Relaxed structures: Pt(111) on Ta2O5(100) (B-type pentoxide structure)

The metal film is strained to fit the substrate, and the learned potential PET-MAD placed it. DFT then relaxed the substrate's upper half and the film's two nearest planes, with the rest of the film rigid.

The strained film alone (68 Pt atoms), relaxed in r2SCAN+rVV10:
68
Lattice="-9.6915 0 0 -4.8457 -11.0245 0 0 0 31.7566" pbc="T T F"
Pt -7.194 -10.56 19.12
Pt -4.63 -9.907 19.12
Pt -11.76 -9.255 19.124
Pt -9.191 -8.618 19.126
Pt -6.626 -7.965 19.12
Pt -4.061 -7.314 19.117
Pt -11.188 -6.663 19.124
Pt -8.622 -6.022 19.122
Pt -6.057 -5.371 19.117
Pt -3.492 -4.723 19.119
Pt -10.617 -4.069 19.123
Pt -8.05 -3.427 19.123
Pt -5.486 -2.78 19.12
Pt -2.919 -2.13 19.12
Pt -10.046 -1.475 19.122
Pt -7.48 -0.83 19.124
Pt -4.912 -0.19 19.124
Pt -8.541 -10.664 21.52
Pt -5.976 -10.015 21.521
Pt -13.103 -9.366 21.522
Pt -10.537 -8.717 21.521
Pt -7.971 -8.07 21.52
Pt -5.406 -7.421 21.52
Pt -12.533 -6.772 21.522
Pt -9.967 -6.123 21.521
Pt -7.401 -5.476 21.521
Pt -4.836 -4.827 21.52
Pt -2.271 -4.178 21.521
Pt -9.397 -3.53 21.521
Pt -6.831 -2.882 21.521
Pt -4.266 -2.233 21.52
Pt -1.7 -1.585 21.521
Pt -8.826 -0.936 21.522
Pt -6.261 -0.287 21.521
Pt -9.9 -10.756 23.886
Pt -7.335 -10.108 23.886
Pt -4.77 -9.459 23.886
Pt -11.896 -8.811 23.886
Pt -9.331 -8.162 23.886
Pt -6.765 -7.514 23.886
Pt -4.2 -6.865 23.886
Pt -11.326 -6.217 23.886
Pt -8.76 -5.568 23.886
Pt -6.195 -4.92 23.886
Pt -3.63 -4.271 23.886
Pt -10.756 -3.623 23.886
Pt -8.19 -2.974 23.886
Pt -5.625 -2.326 23.886
Pt -3.059 -1.677 23.886
Pt -0.494 -1.029 23.886
Pt -7.62 -0.38 23.886
Pt -13.986 -10.972 26.152
Pt -11.421 -10.324 26.152
Pt -8.855 -9.675 26.152
Pt -6.29 -9.027 26.152
Pt -3.725 -8.378 26.152
Pt -10.851 -7.73 26.152
Pt -8.285 -7.081 26.152
Pt -5.72 -6.433 26.152
Pt -3.155 -5.784 26.152
Pt -10.281 -5.136 26.152
Pt -7.715 -4.487 26.152
Pt -5.15 -3.839 26.152
Pt -2.584 -3.19 26.152
Pt -9.71 -2.542 26.152
Pt -7.145 -1.893 26.152
Pt -4.58 -1.245 26.152
Pt -2.014 -0.596 26.152

The substrate's slab alone (80 O and 32 Ta atoms), relaxed in r2SCAN+rVV10:
112
Lattice="-9.6915 0 0 -4.8457 -11.0245 0 0 0 31.7566" pbc="T T F"
O -9.545 -10.595 5.5
O -4.699 -10.595 5.5
O -9.835 -7.839 5.5
O -4.989 -7.839 5.5
O -9.545 -5.083 5.5
O -4.699 -5.083 5.5
O -9.835 -2.327 5.5
O -4.989 -2.327 5.5
O -11.979 -10.855 6.339
O -7.133 -10.855 6.339
Ta -10.769 -9.348 6.302
Ta -5.923 -9.348 6.302
O -12.247 -8.098 6.341
O -7.401 -8.098 6.341
Ta -8.612 -6.591 6.303
Ta -3.766 -6.591 6.303
O -11.979 -5.342 6.339
O -7.133 -5.342 6.339
Ta -10.769 -3.836 6.302
Ta -5.923 -3.836 6.302
O -7.401 -2.585 6.341
O -2.555 -2.585 6.341
Ta -8.612 -1.079 6.303
Ta -3.766 -1.079 6.303
O -10.179 -9.252 8.095
O -5.333 -9.252 8.095
O -9.205 -6.495 8.094
O -4.359 -6.495 8.094
O -10.179 -3.739 8.095
O -5.333 -3.739 8.095
O -9.205 -0.983 8.094
O -4.359 -0.983 8.094
O -12.393 -10.136 9.439
O -7.547 -10.136 9.439
O -11.836 -7.38 9.439
O -6.991 -7.38 9.439
O -7.547 -4.624 9.439
O -2.701 -4.624 9.439
O -6.991 -1.867 9.439
O -2.145 -1.867 9.439
Ta -10.888 -8.908 9.827
Ta -6.042 -8.908 9.827
Ta -8.495 -6.152 9.827
Ta -3.649 -6.152 9.827
Ta -10.888 -3.396 9.827
Ta -6.042 -3.396 9.827
Ta -8.495 -0.639 9.827
Ta -3.649 -0.639 9.827
O -10.042 -10.705 10.637
O -5.196 -10.705 10.637
O -9.341 -7.949 10.637
O -4.495 -7.949 10.637
O -10.042 -5.192 10.637
O -5.196 -5.192 10.637
O -9.341 -2.437 10.637
O -4.495 -2.437 10.637
O -11.764 -9.014 11.747
O -6.918 -9.014 11.747
O -7.619 -6.258 11.747
O -2.773 -6.258 11.747
O -6.918 -3.501 11.747
O -2.073 -3.501 11.747
O -7.619 -0.745 11.747
O -2.773 -0.745 11.747
Ta -10.918 -10.809 12.556
Ta -6.072 -10.809 12.556
Ta -8.465 -8.053 12.556
Ta -3.619 -8.053 12.556
Ta -10.918 -5.297 12.556
Ta -6.072 -5.297 12.556
Ta -8.465 -2.541 12.556
Ta -3.619 -2.541 12.556
O -9.414 -9.582 12.945
O -4.568 -9.582 12.945
O -9.969 -6.825 12.945
O -5.123 -6.825 12.945
O -9.414 -4.069 12.945
O -4.568 -4.069 12.945
O -9.969 -1.313 12.945
O -5.123 -1.313 12.945
O -11.628 -10.469 14.289
O -6.782 -10.469 14.289
O -12.601 -7.713 14.288
O -7.755 -7.713 14.288
O -11.628 -4.957 14.289
O -6.782 -4.957 14.289
O -7.755 -2.201 14.288
O -2.909 -2.201 14.288
O -9.824 -8.869 16.042
O -4.978 -8.869 16.042
O -9.556 -6.112 16.042
O -4.71 -6.112 16.042
O -9.824 -3.357 16.042
O -4.978 -3.357 16.042
O -9.556 -0.6 16.042
O -4.71 -0.6 16.042
Ta -11.035 -10.375 16.079
Ta -6.189 -10.375 16.079
Ta -8.346 -7.618 16.079
Ta -3.5 -7.618 16.079
Ta -11.035 -4.862 16.079
Ta -6.19 -4.862 16.079
Ta -8.346 -2.106 16.079
Ta -3.5 -2.106 16.079
O -12.258 -9.128 16.882
O -7.412 -9.128 16.882
O -11.968 -6.372 16.882
O -7.122 -6.372 16.882
O -7.412 -3.615 16.882
O -2.566 -3.615 16.882
O -7.122 -0.86 16.882
O -2.276 -0.86 16.882

The strained film alone (68 Pt atoms), relaxed in r2SCAN+rVV10:
68
Lattice="-9.6915 0 0 -4.8457 -11.0245 0 0 0 31.7566" pbc="T T F"
Pt -6.825 -10.52 19.005
Pt -13.951 -9.872 19.005
Pt -11.386 -9.223 19.005
Pt -8.82 -8.575 19.005
Pt -6.255 -7.926 19.005
Pt -3.689 -7.278 19.005
Pt -10.816 -6.63 19.005
Pt -8.25 -5.981 19.005
Pt -5.685 -5.332 19.005
Pt -3.119 -4.684 19.005
Pt -10.245 -4.035 19.005
Pt -7.68 -3.387 19.005
Pt -5.115 -2.739 19.005
Pt -2.549 -2.09 19.005
Pt -9.675 -1.442 19.005
Pt -7.11 -0.793 19.005
Pt -4.545 -0.144 19.005
Pt -10.918 -10.874 21.364
Pt -8.353 -10.226 21.364
Pt -5.787 -9.577 21.364
Pt -12.914 -8.929 21.364
Pt -10.348 -8.28 21.364
Pt -7.783 -7.632 21.364
Pt -5.217 -6.983 21.364
Pt -12.344 -6.335 21.364
Pt -9.778 -5.686 21.364
Pt -7.213 -5.038 21.364
Pt -4.647 -4.389 21.364
Pt -2.082 -3.741 21.364
Pt -9.208 -3.092 21.364
Pt -6.643 -2.444 21.364
Pt -4.077 -1.795 21.364
Pt -1.512 -1.147 21.364
Pt -8.638 -0.498 21.364
Pt -12.449 -10.558 23.707
Pt -9.884 -9.91 23.707
Pt -7.318 -9.261 23.707
Pt -4.753 -8.613 23.707
Pt -11.879 -7.964 23.707
Pt -9.313 -7.316 23.707
Pt -6.748 -6.667 23.707
Pt -4.183 -6.019 23.707
Pt -11.309 -5.37 23.707
Pt -8.743 -4.722 23.707
Pt -6.178 -4.073 23.707
Pt -3.613 -3.425 23.707
Pt -10.739 -2.776 23.707
Pt -8.173 -2.128 23.707
Pt -5.608 -1.479 23.707
Pt -3.043 -0.831 23.707
Pt -0.477 -0.182 23.707
Pt -6.843 -10.774 25.974
Pt -13.969 -10.126 25.974
Pt -11.404 -9.477 25.974
Pt -8.838 -8.829 25.974
Pt -6.273 -8.18 25.974
Pt -3.708 -7.532 25.974
Pt -10.834 -6.883 25.974
Pt -8.268 -6.235 25.974
Pt -5.703 -5.586 25.974
Pt -3.138 -4.938 25.974
Pt -10.264 -4.289 25.974
Pt -7.698 -3.641 25.974
Pt -5.133 -2.992 25.974
Pt -2.567 -2.344 25.974
Pt -9.694 -1.695 25.974
Pt -7.128 -1.047 25.974
Pt -4.563 -0.398 25.974
